Relaxed structures from a DFT study of H2S adsorbed on Si0.5Ge0.5(100)-(2×1), with one Cl on each dimer atom

They can include metastable forms and reference structures, such as a clean host or a free molecule. Learned potentials proposed many of the starting structures, and made any amorphous part.

A slab (Cl8Ge28H18SSi28), relaxed in r2SCAN+rVV10 with the first 32 atoms held:
83
Lattice="11.0667 0 0 0 11.0667 0 0 0 28" pbc="T T F"
H 3.596 0.844 5.008
H 9.13 0.837 5.006
H 4.705 1.918 5.013
H 10.255 1.961 5.027
H 0.814 3.579 5.035
H 6.37 3.603 5.013
H 1.926 4.693 5.019
H 7.489 4.716 5.039
H 9.122 6.337 5.039
H 3.593 6.367 5
H 4.722 7.495 5.027
H 10.248 7.492 5.04
H 0.82 9.111 5.042
H 6.348 9.117 5.04
H 1.931 10.231 5.012
H 7.464 10.232 5.009
Ge 2.767 0 5.954
Ge 8.3 0 5.954
Si 0 2.767 5.954
Ge 5.533 2.767 5.954
Ge 2.767 5.533 5.954
Si 8.3 5.533 5.954
Si 0 8.3 5.954
Si 5.533 8.3 5.954
Si 1.383 1.383 7.337
Ge 6.917 1.383 7.337
Si 4.15 4.15 7.337
Ge 9.683 4.15 7.337
Si 1.383 6.917 7.337
Si 6.917 6.917 7.337
Ge 4.15 9.683 7.337
Ge 9.683 9.683 7.337
Si 2.725 2.804 8.668
Si 0.047 5.513 8.697
Ge 5.537 5.533 8.717
Ge 2.753 8.28 8.735
Si 8.258 8.301 8.682
Si 5.546 11.048 8.709
Ge 0.002 0.043 8.757
Ge 8.331 2.743 8.779
Ge 4.114 1.382 9.987
Ge 9.66 6.897 9.986
Si 1.366 4.126 10.12
Si 6.937 4.163 10.06
Si 1.401 9.701 10.059
Si 9.715 1.401 10.215
Ge 4.163 6.922 10.208
Ge 6.904 9.665 10.156
Ge 5.536 2.774 11.367
Si 8.28 5.54 11.373
Ge 11.055 8.32 11.364
Si 2.769 11.056 11.376
Si 0.035 2.766 11.565
Ge 2.729 5.491 11.59
Si 5.537 8.307 11.629
Ge 8.338 11.06 11.611
Si 1.434 1.296 12.824
Si 6.969 6.845 12.844
Si 4.104 9.768 12.847
Ge 6.832 1.414 12.924
Ge 4.219 4.098 12.933
Ge 9.654 4.229 12.86
Ge 1.295 6.963 12.918
Si 9.774 9.628 12.892
Si 5.014 0.446 14.128
Ge 3.269 2.183 14.113
Ge 7.761 3.325 14.126
Si 6.038 5.095 14.123
Si 10.549 6.035 14.147
Ge 8.814 7.779 14.081
Ge 2.248 8.879 14.093
Si 0.481 10.607 14.078
Cl 11.047 0.068 15.994
Cl 5.56 5.624 16.04
Cl 5.503 11.002 16.049
Cl 2.716 2.684 16.14
Cl 11.008 5.541 16.076
Cl 8.244 8.328 16.099
Cl 2.755 8.396 16.139
Cl 8.283 2.841 16.17
H 8.219 0.193 17.444
H 9.12 9.938 18.514
S 8.368 11.022 18.756

A slab (Cl8Ge28H18SSi28), relaxed in r2SCAN+rVV10 with the first 32 atoms held:
83
Lattice="11.0667 0 0 0 11.0667 0 0 0 28" pbc="T T F"
H 3.596 0.844 5.008
H 9.13 0.837 5.006
H 4.705 1.918 5.013
H 10.255 1.961 5.027
H 0.814 3.579 5.035
H 6.37 3.603 5.013
H 1.926 4.693 5.019
H 7.489 4.716 5.039
H 9.122 6.337 5.039
H 3.593 6.367 5
H 4.722 7.495 5.027
H 10.248 7.492 5.04
H 0.82 9.111 5.042
H 6.348 9.117 5.04
H 1.931 10.231 5.012
H 7.464 10.232 5.009
Ge 2.767 0 5.954
Ge 8.3 0 5.954
Si 0 2.767 5.954
Ge 5.533 2.767 5.954
Ge 2.767 5.533 5.954
Si 8.3 5.533 5.954
Si 0 8.3 5.954
Si 5.533 8.3 5.954
Si 1.383 1.383 7.337
Ge 6.917 1.383 7.337
Si 4.15 4.15 7.337
Ge 9.683 4.15 7.337
Si 1.383 6.917 7.337
Si 6.917 6.917 7.337
Ge 4.15 9.683 7.337
Ge 9.683 9.683 7.337
Si 2.725 2.804 8.667
Si 0.047 5.514 8.697
Ge 5.537 5.533 8.717
Ge 2.753 8.281 8.735
Si 8.258 8.301 8.682
Si 5.546 11.047 8.71
Ge 0.001 0.044 8.757
Ge 8.331 2.743 8.78
Ge 4.114 1.382 9.986
Ge 9.659 6.897 9.987
Si 1.366 4.125 10.12
Si 6.937 4.164 10.061
Si 1.4 9.702 10.059
Si 9.714 1.4 10.216
Ge 4.164 6.923 10.208
Ge 6.905 9.665 10.156
Ge 5.538 2.773 11.366
Si 8.28 5.541 11.374
Ge 11.053 8.322 11.365
Si 2.769 11.057 11.375
Si 0.034 2.765 11.565
Ge 2.729 5.491 11.588
Si 5.538 8.307 11.63
Ge 8.337 11.06 11.614
Si 1.434 1.296 12.825
Si 6.969 6.846 12.848
Si 4.104 9.769 12.846
Ge 6.832 1.415 12.926
Ge 4.22 4.098 12.929
Ge 9.652 4.227 12.86
Ge 1.293 6.962 12.915
Si 9.773 9.628 12.897
Si 5.013 0.447 14.13
Ge 3.269 2.186 14.111
Ge 7.761 3.324 14.131
Si 6.038 5.093 14.123
Si 10.548 6.034 14.145
Ge 8.813 7.778 14.09
Ge 2.248 8.877 14.087
Si 0.481 10.608 14.08
Cl 11.058 0.067 15.998
Cl 5.553 5.619 16.041
Cl 5.494 11.002 16.05
Cl 2.709 2.713 16.133
Cl 11.019 5.53 16.071
Cl 8.26 8.313 16.111
Cl 2.767 8.381 16.133
Cl 8.275 2.844 16.173
H 2.744 5.676 17.36
S 2.788 5.391 18.67
H 2.144 6.526 18.983

A slab (Cl8Ge28H18SSi28), relaxed in r2SCAN+rVV10 with the first 32 atoms held:
83
Lattice="11.0667 0 0 0 11.0667 0 0 0 28" pbc="T T F"
H 3.596 0.844 5.008
H 9.13 0.837 5.006
H 4.705 1.918 5.013
H 10.255 1.961 5.027
H 0.814 3.579 5.035
H 6.37 3.603 5.013
H 1.926 4.693 5.019
H 7.489 4.716 5.039
H 9.122 6.337 5.039
H 3.593 6.367 5
H 4.722 7.495 5.027
H 10.248 7.492 5.04
H 0.82 9.111 5.042
H 6.348 9.117 5.04
H 1.931 10.231 5.012
H 7.464 10.232 5.009
Ge 2.767 0 5.954
Ge 8.3 0 5.954
Si 0 2.767 5.954
Ge 5.533 2.767 5.954
Ge 2.767 5.533 5.954
Si 8.3 5.533 5.954
Si 0 8.3 5.954
Si 5.533 8.3 5.954
Si 1.383 1.383 7.337
Ge 6.917 1.383 7.337
Si 4.15 4.15 7.337
Ge 9.683 4.15 7.337
Si 1.383 6.917 7.337
Si 6.917 6.917 7.337
Ge 4.15 9.683 7.337
Ge 9.683 9.683 7.337
Si 2.725 2.804 8.668
Si 0.047 5.513 8.697
Ge 5.537 5.533 8.717
Ge 2.753 8.28 8.735
Si 8.258 8.301 8.682
Si 5.546 11.048 8.709
Ge 0.002 0.043 8.757
Ge 8.331 2.743 8.779
Ge 4.114 1.382 9.986
Ge 9.66 6.897 9.986
Si 1.366 4.126 10.12
Si 6.937 4.163 10.061
Si 1.401 9.702 10.059
Si 9.715 1.4 10.215
Ge 4.163 6.922 10.209
Ge 6.904 9.665 10.156
Ge 5.536 2.775 11.366
Si 8.28 5.54 11.374
Ge 11.055 8.32 11.365
Si 2.769 11.056 11.375
Si 0.035 2.766 11.565
Ge 2.729 5.491 11.59
Si 5.537 8.307 11.629
Ge 8.337 11.061 11.612
Si 1.434 1.296 12.823
Si 6.969 6.845 12.846
Si 4.104 9.768 12.847
Ge 6.832 1.415 12.924
Ge 4.219 4.098 12.933
Ge 9.653 4.228 12.861
Ge 1.295 6.963 12.918
Si 9.774 9.629 12.893
Si 5.014 0.446 14.128
Ge 3.269 2.183 14.113
Ge 7.76 3.325 14.129
Si 6.038 5.094 14.124
Si 10.55 6.035 14.148
Ge 8.815 7.779 14.082
Ge 2.248 8.879 14.093
Si 0.482 10.608 14.078
Cl 11.048 0.069 15.994
Cl 5.558 5.625 16.04
Cl 5.503 11.005 16.049
Cl 2.715 2.685 16.14
Cl 11.008 5.539 16.077
Cl 8.25 8.323 16.104
Cl 2.756 8.396 16.139
Cl 8.28 2.837 16.171
H 8.331 11.026 17.364
S 8.294 0.126 18.694
H 9.006 10.073 18.898

A slab (Cl8Ge28H18SSi28), relaxed in r2SCAN+rVV10 with the first 32 atoms held:
83
Lattice="11.0667 0 0 0 11.0667 0 0 0 28" pbc="T T F"
H 3.596 0.844 5.008
H 9.13 0.837 5.006
H 4.705 1.918 5.013
H 10.255 1.961 5.027
H 0.814 3.579 5.035
H 6.37 3.603 5.013
H 1.926 4.693 5.019
H 7.489 4.716 5.039
H 9.122 6.337 5.039
H 3.593 6.367 5
H 4.722 7.495 5.027
H 10.248 7.492 5.04
H 0.82 9.111 5.042
H 6.348 9.117 5.04
H 1.931 10.231 5.012
H 7.464 10.232 5.009
Ge 2.767 0 5.954
Ge 8.3 0 5.954
Si 0 2.767 5.954
Ge 5.533 2.767 5.954
Ge 2.767 5.533 5.954
Si 8.3 5.533 5.954
Si 0 8.3 5.954
Si 5.533 8.3 5.954
Si 1.383 1.383 7.337
Ge 6.917 1.383 7.337
Si 4.15 4.15 7.337
Ge 9.683 4.15 7.337
Si 1.383 6.917 7.337
Si 6.917 6.917 7.337
Ge 4.15 9.683 7.337
Ge 9.683 9.683 7.337
Si 2.725 2.804 8.668
Si 0.047 5.514 8.697
Ge 5.537 5.533 8.717
Ge 2.753 8.281 8.735
Si 8.258 8.301 8.682
Si 5.546 11.047 8.709
Ge 0.001 0.044 8.757
Ge 8.331 2.743 8.779
Ge 4.114 1.382 9.986
Ge 9.659 6.897 9.987
Si 1.365 4.126 10.12
Si 6.937 4.164 10.061
Si 1.4 9.702 10.059
Si 9.714 1.4 10.215
Ge 4.163 6.923 10.208
Ge 6.904 9.665 10.156
Ge 5.537 2.773 11.366
Si 8.28 5.54 11.375
Ge 11.054 8.321 11.365
Si 2.769 11.057 11.375
Si 0.034 2.766 11.565
Ge 2.728 5.492 11.588
Si 5.537 8.307 11.629
Ge 8.337 11.061 11.613
Si 1.433 1.296 12.824
Si 6.968 6.845 12.847
Si 4.104 9.769 12.846
Ge 6.832 1.415 12.925
Ge 4.218 4.098 12.93
Ge 9.654 4.228 12.862
Ge 1.295 6.964 12.917
Si 9.774 9.629 12.894
Si 5.013 0.448 14.127
Ge 3.268 2.184 14.111
Ge 7.761 3.324 14.131
Si 6.037 5.092 14.121
Si 10.551 6.035 14.148
Ge 8.814 7.778 14.083
Ge 2.249 8.879 14.092
Si 0.481 10.607 14.08
Cl 11.051 0.065 15.996
Cl 5.548 5.619 16.039
Cl 5.494 11.006 16.05
Cl 2.717 2.689 16.138
Cl 11.012 5.543 16.077
Cl 8.257 8.325 16.107
Cl 2.764 8.383 16.134
Cl 8.271 2.844 16.175
H 5.664 8.269 17.433
S 5.349 8.357 18.734
H 6.458 7.693 19.093

A slab (Cl8Ge28H18SSi28), relaxed in r2SCAN+rVV10 with the first 32 atoms held:
83
Lattice="11.0667 0 0 0 11.0667 0 0 0 28" pbc="T T F"
H 3.596 0.844 5.008
H 9.13 0.837 5.006
H 4.705 1.918 5.013
H 10.255 1.961 5.027
H 0.814 3.579 5.035
H 6.37 3.603 5.013
H 1.926 4.693 5.019
H 7.489 4.716 5.039
H 9.122 6.337 5.039
H 3.593 6.367 5
H 4.722 7.495 5.027
H 10.248 7.492 5.04
H 0.82 9.111 5.042
H 6.348 9.117 5.04
H 1.931 10.231 5.012
H 7.464 10.232 5.009
Ge 2.767 0 5.954
Ge 8.3 0 5.954
Si 0 2.767 5.954
Ge 5.533 2.767 5.954
Ge 2.767 5.533 5.954
Si 8.3 5.533 5.954
Si 0 8.3 5.954
Si 5.533 8.3 5.954
Si 1.383 1.383 7.337
Ge 6.917 1.383 7.337
Si 4.15 4.15 7.337
Ge 9.683 4.15 7.337
Si 1.383 6.917 7.337
Si 6.917 6.917 7.337
Ge 4.15 9.683 7.337
Ge 9.683 9.683 7.337
Si 2.724 2.812 8.671
Si 0.056 5.512 8.698
Ge 5.529 5.532 8.716
Ge 2.753 8.271 8.733
Si 8.266 8.296 8.681
Si 5.54 11.057 8.71
Ge 0.007 0.037 8.755
Ge 8.322 2.751 8.779
Ge 4.115 1.403 9.995
Ge 9.679 6.897 9.988
Si 1.384 4.143 10.137
Si 6.918 4.164 10.066
Si 1.403 9.686 10.059
Ge 6.894 9.657 10.135
Si 9.728 1.416 10.194
Ge 4.135 6.893 10.218
Ge 5.497 2.82 11.408
Si 8.284 5.539 11.352
Ge 0.021 8.291 11.392
Si 2.768 11.055 11.356
Ge 8.34 0.003 11.547
Si 0.05 2.781 11.555
Si 5.514 8.287 11.595
Ge 2.722 5.485 11.679
Si 1.443 1.302 12.805
Ge 9.663 4.239 12.845
Si 6.954 6.845 12.799
Si 4.097 9.748 12.813
Si 9.765 9.652 12.823
Ge 6.848 1.408 12.857
Ge 1.286 6.953 13.047
Ge 4.2 4.105 13.088
Ge 8.754 7.856 14.014
Si 0.429 10.647 14.039
Si 5.084 0.388 14.065
Ge 3.309 2.066 14.133
Ge 7.798 3.274 14.09
Si 6.134 5.082 14.133
Ge 2.221 8.959 14.103
Si 10.425 6.085 14.168
Cl 10.912 0.093 15.931
Cl 8.229 8.484 16.016
Cl 5.645 10.95 15.964
Cl 8.272 2.732 16.129
S 2.49 5.159 16.119
Cl 6.043 5.684 16.101
Cl 2.8 2.057 16.241
Cl 10.446 5.659 16.169
H 2.69 6.489 16.218
Cl 2.746 8.825 16.215
H 3.777 4.896 16.388
